Computed properties of Nb2Zn (I4/mcm)

Nb2Zn was modelled from Nb2Pd (I4/mcm; itself a constructed crystal) by replacing Pd by Zn.

Method
r2SCAN: meta-GGA DFT (our DFT code), gave the structure
PBEsol: plane-wave DFT (our DFT code), relaxed for itself

Computing times, on virtual CPUs of a shared AMD EPYC server
Method | k-points | One run
r2SCAN (our DFT code) | 9×9×9 | 36 s on 1 CPU
PBEsol (our DFT code) | 9×9×9 | 22 s on 1 CPU
r2SCAN+D3(BJ)-ATM (our DFT code) | 9×9×9 | 21 s on 1 CPU
HISS (our DFT code) | 7×7×7 | 33 s on 4 CPUs
HSE06 (our DFT code) | 7×7×7 | 39 s on 4 CPUs
PBEsol+DMFT (w2dynamics) | 10×10×10 | not given
One run is the wall time to compute the 6-atom cell from scratch, at fixed geometry with those k-points, plus any analysis of its bands, orbitals and charges, which differs between methods. DMFT's k-points and times are for primitive cells, which can have fewer atoms, and one run covers its bands and all the iterations of its loop.

The plasma energy is the unscreened one, from the bands' slopes on the Fermi surface, which was sampled on a fine grid of its own, and not on the k-mesh. It is not the plasmon's energy, which is shifted by transitions between bands. Among metals that have been measured, Drude fits to optical data mostly come within 10% of such values for simple and noble metals. They are up to about 40% lower for transition metals and their compounds, and lower still for strongly correlated ones. The mean over directions is a root mean square. The product ρλ of resistivity and mean free path follows from the Fermi surface alone, which was sampled on a fine grid of its own, and not on the k-mesh. It assumes one mean free path λ for all electrons, and gives neither ρ nor λ by itself. The smaller it is, the less resistivity a thin film's or wire's surfaces add. As a guide to real films it is rough: among metals that have been measured, fits to resistivity against thickness match it for some, and are larger for most, at times tenfold. The mean over directions is a harmonic one, and can be far from the value in any one direction: here the values in the basal plane and along c differ by a factor of up to 1.8.

Structure
The crystal is tetragonal (I4/mcm). Its primitive cell in extended XYZ format, in Å:
6
Lattice="-3.1335 3.1335 2.5547 3.1335 -3.1335 2.5547 3.1335 3.1335 -2.5547" pbc="T T T"
Nb 4.091 0.957 0
Nb -0.957 2.176 2.555
Nb 2.176 0.957 2.555
Nb 0.957 2.176 0
Zn 0 0 3.832
Zn 0 0 1.277

Properties
Property | Method and value
Formation energy (eV/atom) | r2SCAN gives −0.008, PBEsol gives 0.021
Volume per atom (Å³) | r2SCAN gives 16.72, PBEsol gives 16.33
Drude plasma energy (mean over directions), in eV | r2SCAN gives 3.82, PBEsol gives 3.93
Resistivity times mean free path, ρλ (mean over directions), in 10⁻¹⁶ Ω m² | r2SCAN gives 12.3, PBEsol gives 11.7

It has no band gap in r2SCAN, and the states at the Fermi level are mainly Nb d. It has none in HISS or HSE06 either. Dynamical mean-field theory (PBEsol+DMFT in w2dynamics; U = 3 eV and J = 0.48 eV on Nb d) describes the paramagnet at 600 K. Such results depend on U and J. The paramagnet is a Fermi liquid. It has a mass enhancement of 1.1 and no large unscreened d moment.

Stability
At 0 K, PBEsol finds an imaginary vibration in a supercell of 48 atoms, which may only come from too few k-points, though PBEsol in the program VASP finds no imaginary vibration at the zone centre.